Relaxed structures: Fd-3m Si(111) on P63/mmc InSe(0001)

1 cell of Si(111) on 1 of InSe(0001), with [1-10] along [11-20]; the film is strained by +4.8% and +4.8% in the plane and −1.9% along its normal. The learned potential PET-MAD placed the film on the substrate, for up to three pairs of terminations. DFT then relaxed up to 6 Å on each side of the interface, with the rest of the substrate held and the rest of the film rigid, and the same atoms of each slab alone.

The interface (HIn6Se6Si16), relaxed in r2SCAN+rVV10:
29
Lattice="4.0256 0 0 -2.0128 3.4863 0 0 0 61.44" pbc="T T F"
Se 0.006 2.33 6.647
In 2.019 1.17 7.916
In 2.013 1.162 10.714
Se 0 2.324 11.982
Se 2.013 1.162 15.111
In 0 2.324 16.379
In 0 2.324 19.17
Se 2.013 1.162 20.437
Se 0 2.324 23.566
In 2.012 1.148 24.872
In 0.002 0.714 27.19
Se 2.012 1.947 28.821
Si 2.009 2.119 31.15
Si -0.001 0.956 31.849
Si -0.001 0.928 34.211
Si 0.004 3.25 34.925
Si 0.006 3.255 37.281
Si 2.019 2.092 38.002
Si 2.018 2.093 40.355
Si 0.006 0.93 41.077
Si 0.006 0.931 43.43
Si 0.006 3.254 44.152
Si 0.006 3.255 46.505
Si 2.019 2.092 47.227
Si 2.026 2.095 49.578
Si 0.013 0.932 50.3
Si 0.017 0.939 52.657
Si 0.016 3.262 53.348
H 0.016 3.261 54.843

The strained slab of Fd-3m Si(111) alone (HSi16), relaxed in r2SCAN+rVV10:
17
Lattice="4.0256 0 0 -2.0128 3.4863 0 0 0 38.4" pbc="T T F"
Si 1.993 2.111 7.433
Si -0.016 0.947 7.949
Si 0 0.936 10.337
Si 0.002 3.259 11.052
Si 0.001 3.261 13.419
Si 2.014 2.098 14.141
Si 2.014 2.099 16.494
Si 0.001 0.936 17.216
Si 0.001 0.937 19.569
Si 0.001 3.26 20.291
Si 0.001 3.261 22.644
Si 2.014 2.098 23.365
Si 2.021 2.101 25.717
Si 0.008 0.938 26.439
Si 0.012 0.945 28.795
Si 0.012 3.268 29.487
H 0.011 3.267 30.982
